Relaxed structures: P-3m1 Sc2C(0001) on P63/mmc C(0001)

7 cells of Sc2C(0001) on 13 of C(0001), with [1-540] along [7-5-20]; the film is strained by +0.7% and +0.7% in the plane and +0.2% along its normal. The learned potential PET-MAD placed the film on the substrate, for up to three pairs of terminations. DFT then relaxed up to 6 Å on each side of the interface, with the rest of the substrate held and the rest of the film rigid, and the same atoms of each slab alone.

The interface (125 C and 42 Sc atoms), relaxed in r2SCAN+rVV10:
167
Lattice="-2.456 8.5078 0 -6.14 -6.3809 0 0 0 40.32" pbc="T T F"
C -6.159 -4.967 7.201
C -4.931 -4.259 7.201
C -4.931 -2.84 7.201
C -6.159 -2.132 7.201
C -3.703 -2.132 7.201
C -6.159 -0.713 7.201
C -3.703 -0.713 7.201
C -1.247 -0.713 7.201
C -7.387 -0.005 7.201
C -4.931 -0.005 7.201
C -2.475 -0.005 7.201
C -0.019 -0.005 7.201
C -7.387 1.413 7.201
C -4.931 1.413 7.201
C -2.475 1.413 7.201
C -6.159 2.122 7.201
C -3.703 2.122 7.201
C -1.247 2.122 7.201
C -6.159 3.54 7.201
C -3.703 3.54 7.201
C -1.247 3.54 7.201
C -4.931 4.249 7.201
C -2.475 4.249 7.201
C -4.931 5.667 7.201
C -2.475 5.667 7.201
C -3.703 6.376 7.201
C -4.918 -4.256 10.705
C -6.146 -3.547 10.705
C -3.69 -3.547 10.705
C -6.146 -2.129 10.705
C -3.69 -2.129 10.705
C -7.374 -1.42 10.705
C -4.918 -1.42 10.705
C -2.462 -1.42 10.705
C -7.374 -0.002 10.705
C -4.918 -0.002 10.705
C -2.462 -0.002 10.705
C -0.006 -0.002 10.705
C -6.146 0.707 10.705
C -3.69 0.707 10.705
C -1.234 0.707 10.705
C -6.146 2.125 10.705
C -3.69 2.125 10.705
C -1.234 2.125 10.705
C -7.374 2.834 10.705
C -4.918 2.834 10.705
C -2.462 2.834 10.705
C -4.918 4.252 10.705
C -2.462 4.252 10.705
C -3.69 4.961 10.705
C -3.69 6.379 10.705
C -2.462 7.088 10.705
C -6.102 -5.047 14.07
C -4.873 -4.342 14.074
C -4.876 -2.923 14.082
C -6.103 -2.217 14.083
C -3.65 -2.216 14.074
C -6.103 -0.795 14.083
C -3.644 -0.796 14.075
C -1.192 -0.796 14.06
C -7.33 -0.088 14.077
C -4.874 -0.09 14.078
C -2.418 -0.089 14.063
C -7.329 1.333 14.072
C -4.875 1.332 14.081
C -2.417 1.331 14.07
C -8.558 2.037 14.065
C -6.102 2.039 14.074
C -3.645 2.037 14.076
C -1.192 2.039 14.074
C -6.102 3.459 14.079
C -3.647 3.458 14.08
C -1.19 3.459 14.078
C -4.875 4.165 14.075
C -2.418 4.164 14.08
C -4.876 5.586 14.074
C -2.417 5.585 14.07
C -3.646 6.289 14.065
C -6.118 -6.353 17.303
C -2.432 0.023 17.322
C -3.659 6.407 17.316
C -4.893 -4.231 17.436
C -3.669 -3.523 17.399
C -3.66 -2.103 17.419
C -2.43 -1.393 17.366
C -7.343 0.022 17.403
C -6.118 0.725 17.401
C -3.656 0.732 17.384
C -1.204 0.729 17.356
C -6.123 2.151 17.423
C -3.657 2.15 17.446
C -1.207 2.152 17.397
C -7.345 2.854 17.366
C -4.892 2.857 17.385
C -2.429 2.864 17.394
C -4.89 4.281 17.437
C -2.44 4.28 17.448
C -3.669 4.988 17.372
C -2.436 7.111 17.358
C -6.123 -3.528 17.506
C -7.352 -1.397 17.518
C -4.886 -1.392 17.525
C -4.885 0.028 17.46
C -6.116 -2.103 17.55
Sc -5.804 -5.974 19.674
Sc -4.431 -2.965 19.658
Sc -6.294 -0.257 19.653
Sc -3.024 0.053 19.674
Sc -4.917 2.816 19.722
Sc -1.578 3.151 19.662
Sc -3.487 5.835 19.676
C -8.073 0.591 20.848
C -1.433 1.19 20.848
C -6.147 -2.157 20.872
C -2.81 -1.867 20.852
C -4.747 0.885 20.863
C -6.682 3.623 20.852
C -3.341 3.931 20.861
Sc -5.986 -4.07 22.081
Sc -4.565 -1.043 22.085
Sc -1.245 -0.733 22.065
Sc -6.504 1.69 22.087
Sc -3.159 2.01 22.09
Sc -5.104 4.744 22.089
Sc -1.749 5.058 22.082
Sc -5.792 -5.951 25.259
Sc -4.388 -2.913 25.259
Sc -6.318 -0.178 25.259
Sc -2.985 0.126 25.259
Sc -4.914 2.861 25.259
Sc -1.581 3.164 25.259
Sc -3.511 5.899 25.259
C -6.143 -2.102 26.489
C -2.81 -1.798 26.489
C -8.073 0.633 26.489
C -4.74 0.937 26.489
C -1.406 1.24 26.489
C -6.669 3.671 26.489
C -3.336 3.975 26.489
Sc -5.968 -4.026 27.717
Sc -4.564 -0.987 27.717
Sc -1.231 -0.683 27.717
Sc -6.494 1.748 27.717
Sc -3.161 2.051 27.717
Sc -5.09 4.786 27.717
Sc -1.757 5.09 27.717
Sc -5.773 -5.963 30.712
Sc -4.369 -2.924 30.712
Sc -6.299 -0.189 30.712
Sc -2.966 0.114 30.712
Sc -4.896 2.849 30.712
Sc -1.562 3.153 30.712
Sc -3.492 5.888 30.712
C -6.126 -2.113 31.979
C -2.793 -1.809 31.979
C -8.056 0.622 31.979
C -4.723 0.925 31.979
C -1.389 1.229 31.979
C -6.652 3.66 31.979
C -3.319 3.964 31.979
Sc -5.949 -4.038 33.128
Sc -4.545 -0.999 33.128
Sc -1.212 -0.695 33.128
Sc -6.475 1.735 33.128
Sc -3.142 2.039 33.128
Sc -5.071 4.774 33.128
Sc -1.738 5.078 33.128

The strained slab of P-3m1 Sc2C(0001) alone (21 C and 42 Sc atoms), relaxed in r2SCAN+rVV10:
63
Lattice="-2.456 8.5078 0 -6.14 -6.3809 0 0 0 26.88" pbc="T T F"
Sc -6.015 -4.103 6.831
Sc -4.612 -1.064 6.831
Sc -1.279 -0.761 6.831
Sc -6.541 1.67 6.831
Sc -3.208 1.974 6.831
Sc -5.138 4.709 6.831
Sc -1.805 5.012 6.831
C -5.84 -6.02 7.909
C -4.436 -2.981 7.909
C -6.366 -0.246 7.909
C -3.033 0.057 7.909
C -4.963 2.792 7.909
C -1.629 3.096 7.909
C -3.559 5.831 7.909
Sc -6.189 -2.17 9.243
Sc -2.856 -1.866 9.243
Sc -8.119 0.564 9.243
Sc -4.785 0.868 9.243
Sc -1.452 1.172 9.243
Sc -6.715 3.603 9.243
Sc -3.382 3.907 9.243
Sc -5.836 -5.955 12.211
Sc -4.432 -2.917 12.211
Sc -6.362 -0.182 12.211
Sc -3.029 0.122 12.211
Sc -4.959 2.857 12.211
Sc -1.626 3.16 12.211
Sc -3.555 5.895 12.211
C -6.187 -2.106 13.441
C -2.854 -1.802 13.441
C -8.117 0.629 13.441
C -4.784 0.933 13.441
C -1.451 1.237 13.441
C -6.714 3.667 13.441
C -3.38 3.971 13.441
Sc -6.012 -4.03 14.669
Sc -4.608 -0.991 14.669
Sc -1.275 -0.687 14.669
Sc -6.538 1.744 14.669
Sc -3.205 2.047 14.669
Sc -5.135 4.782 14.669
Sc -1.802 5.086 14.669
Sc -5.817 -5.966 17.664
Sc -4.414 -2.928 17.664
Sc -6.343 -0.193 17.664
Sc -3.01 0.111 17.664
Sc -4.94 2.845 17.664
Sc -1.607 3.149 17.664
Sc -3.536 5.884 17.664
C -6.17 -2.117 18.931
C -2.837 -1.813 18.931
C -8.1 0.618 18.931
C -4.767 0.922 18.931
C -1.434 1.225 18.931
C -6.697 3.656 18.931
C -3.363 3.96 18.931
Sc -5.993 -4.042 20.08
Sc -4.589 -1.003 20.08
Sc -1.256 -0.699 20.08
Sc -6.519 1.731 20.08
Sc -3.186 2.035 20.08
Sc -5.116 4.77 20.08
Sc -1.782 5.074 20.08
